Relaxed structures: Cmcm YGe(010) on I4/mmm HfH2(101)

4 cells of YGe(010) on 7 of HfH2(101), with [100] along [31-3]; the film is strained by +1.0% and −2.1% in the plane and +0.4% along its normal. The learned potential PET-MAD placed the film on the substrate, for up to three pairs of terminations. DFT then relaxed up to 6 Å on each side of the interface, with the rest of the substrate held and the rest of the film rigid, and the same atoms of each slab alone.

The interface (24 Ge, 56 H, 28 Hf and 24 Y atoms), relaxed in r2SCAN+rVV10:
132
Lattice="-7.9362 2.9256 0 1.0245 -8.7769 0 0 0 40.32" pbc="T T F"
H -1.241 -7.361 7.411
H -5.922 -4.435 7.411
H -2.667 -4.435 7.411
H -7.349 -1.51 7.411
H -4.094 -1.51 7.411
H -0.839 -1.51 7.411
H -5.52 1.416 7.411
Hf -2.841 -6.366 8.222
Hf 0.414 -6.366 8.222
Hf -4.267 -3.441 8.222
Hf -1.012 -3.441 8.222
Hf -5.694 -0.515 8.222
Hf -2.439 -0.515 8.222
Hf -7.12 2.41 8.222
H 0.194 -8.266 8.908
H -4.487 -5.34 8.908
H -1.232 -5.34 8.908
H -5.913 -2.415 8.908
H -2.658 -2.415 8.908
H -7.34 0.511 8.908
H -4.085 0.511 8.908
H -3.072 -6.221 10.239
H 0.183 -6.221 10.239
H -4.498 -3.295 10.239
H -1.244 -3.295 10.239
H -5.925 -0.369 10.239
H -2.67 -0.369 10.239
H -7.351 2.556 10.239
Hf -0.02 -8.129 10.975
Hf -4.701 -5.203 10.975
Hf -1.446 -5.203 10.975
Hf -6.128 -2.277 10.975
Hf -2.873 -2.277 10.975
Hf -7.554 0.648 10.975
Hf -4.299 0.648 10.975
H -1.643 -7.113 11.644
H -6.324 -4.187 11.644
H -3.069 -4.187 11.644
H 0.186 -4.187 11.644
H -4.495 -1.261 11.644
H -1.241 -1.261 11.644
H -5.922 1.664 11.644
H -0.217 -8.016 12.985
H -4.895 -5.09 13.014
H -1.643 -5.109 13.006
H -3.085 -2.179 13.019
H 0.191 -2.172 12.988
H -6.328 -2.144 12.999
H -4.481 0.749 13.006
Hf -6.544 -4.039 13.642
Hf -1.851 -7.008 13.705
Hf -3.269 -4.084 13.69
Hf -0.038 -4.073 13.686
Hf -1.465 -1.155 13.651
Hf -4.716 -1.14 13.687
Hf -6.107 1.764 13.655
H -7.713 2.792 14.258
H -3.464 -6.007 14.415
H -0.217 -5.989 14.387
H -4.873 -3.071 14.402
H -1.648 -3.069 14.4
H -3.073 -0.169 14.408
H -6.32 -0.145 14.368
H -1.56 -1.041 15.649
H -1.978 -6.96 15.745
H -0.189 -4.059 15.735
H -6.67 -3.951 15.7
H -3.306 -4.047 15.718
H -4.857 -1.093 15.743
H -6.194 1.748 15.694
H -5.107 -4.98 16.231
Hf -7.826 2.847 16.248
H -3.346 -2.006 16.387
Hf -6.517 -0.154 16.431
Hf -3.553 -5.975 16.54
Hf -0.377 -5.96 16.461
Hf -4.942 -3.104 16.512
Hf -1.732 -2.931 16.51
Hf -3.164 -0.084 16.522
H -0.079 -1.894 16.866
H -0.413 -7.977 16.97
H -1.983 -4.833 17.12
H -4.892 0.838 17.143
H -6.61 -2.201 17.165
Ge -5.44 -5.349 18.698
Ge -1.591 -6.887 18.8
Ge -3.974 -1.724 18.761
Ge -0.037 -3.278 18.873
Y -2.758 -4.311 19.336
Y -1.268 -0.655 19.286
Y -6.705 -2.841 19.36
Y -5.259 0.836 19.357
Y -1.527 -6.878 21.746
Y -5.509 -5.431 21.734
Y -0.052 -3.219 21.761
Y -4.027 -1.757 21.762
Ge -2.786 -4.321 22.324
Ge -6.743 -2.864 22.338
Ge -1.312 -0.663 22.315
Ge -5.271 0.807 22.343
Ge 0.454 -7.612 24.135
Ge -3.514 -6.15 24.135
Ge -2.042 -2.493 24.135
Ge -6.01 -1.03 24.135
Y -0.794 -5.053 24.719
Y -4.762 -3.59 24.719
Y -3.29 0.067 24.719
Y -7.258 1.53 24.719
Y 0.453 -7.612 27.107
Y -3.515 -6.15 27.107
Y -2.043 -2.493 27.107
Y -6.011 -1.03 27.107
Ge -0.795 -5.052 27.691
Ge -4.763 -3.589 27.691
Ge -3.291 0.068 27.691
Ge -7.259 1.531 27.691
Ge -1.528 -6.881 29.456
Ge -5.496 -5.419 29.456
Ge -0.056 -3.224 29.456
Ge -4.024 -1.762 29.456
Y -2.776 -4.325 30.09
Y -6.745 -2.862 30.09
Y -1.305 -0.668 30.09
Y -5.273 0.795 30.09
Y -1.529 -6.886 32.686
Y -5.497 -5.423 32.686
Y -0.057 -3.229 32.686
Y -4.025 -1.766 32.686
Ge -2.776 -4.325 32.91
Ge -6.744 -2.863 32.91
Ge -1.304 -0.668 32.91
Ge -5.273 0.794 32.91

The strained slab of Cmcm YGe(010) alone (24 Ge and 24 Y atoms), relaxed in r2SCAN+rVV10:
48
Lattice="-7.9362 2.9256 0 1.0245 -8.7769 0 0 0 28" pbc="T T F"
Ge -1.481 -6.882 7.001
Ge -5.449 -5.42 6.998
Ge -0.008 -3.224 7.001
Ge -3.976 -1.764 6.999
Y -2.729 -4.325 7.216
Y -6.698 -2.861 7.22
Y -1.26 -0.667 7.219
Y -5.227 0.794 7.224
Y -1.484 -6.889 9.824
Y -5.45 -5.426 9.822
Y -0.012 -3.232 9.824
Y -3.979 -1.77 9.823
Ge -2.732 -4.326 10.462
Ge -6.7 -2.864 10.46
Ge -1.26 -0.669 10.461
Ge -5.229 0.793 10.459
Ge 0.498 -7.617 12.227
Ge -3.47 -6.154 12.227
Ge -1.998 -2.497 12.227
Ge -5.966 -1.034 12.227
Y -0.75 -5.057 12.81
Y -4.718 -3.594 12.81
Y -3.246 0.063 12.81
Y -7.215 1.526 12.81
Y 0.497 -7.617 15.199
Y -3.471 -6.154 15.199
Y -1.999 -2.497 15.199
Y -5.968 -1.034 15.199
Ge -0.751 -5.056 15.783
Ge -4.719 -3.593 15.783
Ge -3.248 0.064 15.783
Ge -7.216 1.527 15.783
Ge -1.484 -6.886 17.548
Ge -5.452 -5.423 17.548
Ge -0.012 -3.229 17.548
Ge -3.98 -1.766 17.548
Y -2.733 -4.329 18.181
Y -6.701 -2.867 18.181
Y -1.261 -0.672 18.181
Y -5.229 0.79 18.181
Y -1.485 -6.89 20.778
Y -5.454 -5.428 20.778
Y -0.014 -3.233 20.778
Y -3.982 -1.77 20.778
Ge -2.732 -4.33 21.002
Ge -6.701 -2.867 21.002
Ge -1.261 -0.673 21.002
Ge -5.229 0.79 21.002

The interface (24 Ge, 56 H, 28 Hf and 24 Y atoms), relaxed in r2SCAN+rVV10:
132
Lattice="-7.9362 2.9256 0 1.0245 -8.7769 0 0 0 40.32" pbc="T T F"
H -1.241 -7.361 7.418
H -5.922 -4.435 7.418
H -2.667 -4.435 7.418
H -7.349 -1.51 7.418
H -4.094 -1.51 7.418
H -0.839 -1.51 7.418
H -5.52 1.416 7.418
Hf -2.841 -6.366 8.23
Hf 0.414 -6.366 8.23
Hf -4.267 -3.441 8.23
Hf -1.012 -3.441 8.23
Hf -5.694 -0.515 8.23
Hf -2.439 -0.515 8.23
Hf -7.12 2.41 8.23
H 0.194 -8.266 8.916
H -4.487 -5.34 8.916
H -1.232 -5.34 8.916
H -5.913 -2.415 8.916
H -2.658 -2.415 8.916
H -7.34 0.511 8.916
H -4.085 0.511 8.916
H -3.072 -6.221 10.246
H 0.183 -6.221 10.246
H -4.498 -3.295 10.246
H -1.244 -3.295 10.246
H -5.925 -0.369 10.246
H -2.67 -0.369 10.246
H -7.351 2.556 10.246
Hf -0.02 -8.129 10.982
Hf -4.701 -5.203 10.982
Hf -1.446 -5.203 10.982
Hf -6.128 -2.277 10.982
Hf -2.873 -2.277 10.982
Hf -7.554 0.648 10.982
Hf -4.299 0.648 10.982
H -1.643 -7.113 11.652
H -6.324 -4.187 11.652
H -3.069 -4.187 11.652
H 0.186 -4.187 11.652
H -4.495 -1.261 11.652
H -1.241 -1.261 11.652
H -5.922 1.664 11.652
H -0.261 -8.016 12.997
H -4.918 -5.073 13.019
H -1.687 -5.071 13
H -6.387 -2.152 12.992
H -3.099 -2.164 13.011
H 0.168 -2.138 13.005
H -4.543 0.778 12.99
Hf -6.578 -4.062 13.641
Hf -4.764 -1.129 13.622
Hf -1.913 -6.968 13.653
Hf -3.292 -4.073 13.721
Hf -0.094 -4.031 13.658
Hf -1.461 -1.158 13.687
Hf -6.152 1.806 13.698
H -0.254 -5.967 14.303
H -4.933 -3.061 14.335
H -6.373 -0.124 14.341
H -3.108 -0.143 14.287
H -7.785 2.817 14.417
H -3.528 -5.961 14.472
H -1.703 -3.038 14.477
H -2.081 -6.838 15.683
H -6.704 -3.996 15.692
H -0.289 -3.903 15.729
H -4.885 -1.016 15.65
H -3.477 -4.045 15.806
H -1.647 -1.101 15.75
H -6.346 1.917 15.759
Hf -3.235 0.035 16.244
Hf -0.402 -5.864 16.282
Hf -5.079 -2.917 16.331
Hf -6.519 -0.003 16.348
Hf -0.085 -0.033 16.444
Hf -3.698 -5.982 16.604
Hf -1.934 -2.995 16.594
H -6.689 -1.935 16.581
H -0.627 -7.731 17.03
H -5.313 -4.851 17.144
H -3.508 -1.829 17.133
H -1.957 -5.018 17.237
H -0.186 -1.983 17.166
H -4.814 0.801 17.175
Ge -6.686 -1.914 18.567
Y -4.024 -0.834 19.182
Y -1.425 -5.988 19.275
Y -5.393 -4.452 19.308
Y 0.139 -2.26 19.341
Ge -2.59 -3.335 19.788
Ge -1.167 0.247 19.889
Ge -5.108 1.824 19.855
Ge 0.628 -6.71 21.628
Ge -1.856 -1.59 21.632
Ge -3.332 -5.222 21.658
Ge -5.834 -0.128 21.672
Y -0.57 -4.156 22.197
Y -4.591 -2.635 22.213
Y -3.123 0.985 22.23
Y -7.066 2.459 22.25
Y 0.642 -6.682 24.61
Y -3.326 -5.219 24.61
Y -1.854 -1.562 24.61
Y -5.822 -0.099 24.61
Ge -0.606 -4.121 25.194
Ge -4.574 -2.658 25.194
Ge -3.103 0.999 25.194
Ge -7.071 2.461 25.194
Ge -1.341 -5.95 27.001
Ge -5.309 -4.488 27.001
Ge 0.131 -2.293 27.001
Ge -3.837 -0.831 27.001
Y -2.589 -3.391 27.585
Y -6.557 -1.928 27.585
Y -1.117 0.266 27.585
Y -5.085 1.729 27.585
Y -1.343 -5.953 29.961
Y -5.312 -4.49 29.961
Y 0.128 -2.296 29.961
Y -3.84 -0.833 29.961
Ge -2.592 -3.389 30.552
Ge -6.56 -1.926 30.552
Ge -1.12 0.268 30.552
Ge -5.088 1.731 30.552
Ge 0.639 -6.686 32.402
Ge -3.329 -5.223 32.402
Ge -1.857 -1.566 32.402
Ge -5.825 -0.103 32.402
Y -0.609 -4.124 32.858
Y -4.577 -2.661 32.858
Y -3.105 0.996 32.858
Y -7.073 2.459 32.858

The strained slab of Cmcm YGe(010) alone (24 Ge and 24 Y atoms), relaxed in r2SCAN+rVV10:
48
Lattice="-7.9362 2.9256 0 1.0245 -8.7769 0 0 0 26.88" pbc="T T F"
Y -1.396 -6.053 6.69
Y -5.364 -4.59 6.69
Y 0.076 -2.396 6.69
Y -3.892 -0.933 6.69
Ge -2.644 -3.493 7.106
Ge -6.612 -2.03 7.106
Ge -1.173 0.164 7.106
Ge -5.141 1.627 7.106
Ge 0.588 -6.785 8.99
Ge -3.38 -5.323 8.99
Ge -1.908 -1.666 8.99
Ge -5.876 -0.203 8.99
Y -0.66 -4.225 9.56
Y -4.628 -2.762 9.56
Y -3.156 0.895 9.56
Y -7.124 2.357 9.56
Y 0.588 -6.786 11.952
Y -3.38 -5.323 11.952
Y -1.908 -1.666 11.952
Y -5.876 -0.203 11.952
Ge -0.66 -4.225 12.536
Ge -4.628 -2.763 12.536
Ge -3.156 0.895 12.536
Ge -7.124 2.357 12.536
Ge -1.394 -6.055 14.343
Ge -5.362 -4.592 14.343
Ge 0.077 -2.398 14.343
Ge -3.891 -0.935 14.343
Y -2.643 -3.495 14.927
Y -6.611 -2.032 14.927
Y -1.171 0.162 14.927
Y -5.139 1.625 14.927
Y -1.397 -6.057 17.302
Y -5.365 -4.594 17.302
Y 0.075 -2.4 17.302
Y -3.893 -0.937 17.302
Ge -2.645 -3.493 17.894
Ge -6.614 -2.03 17.894
Ge -1.174 0.164 17.894
Ge -5.142 1.627 17.894
Ge 0.586 -6.79 19.744
Ge -3.383 -5.327 19.744
Ge -1.911 -1.67 19.744
Ge -5.879 -0.207 19.744
Y -0.662 -4.228 20.199
Y -4.63 -2.765 20.199
Y -3.158 0.892 20.199
Y -7.126 2.355 20.199
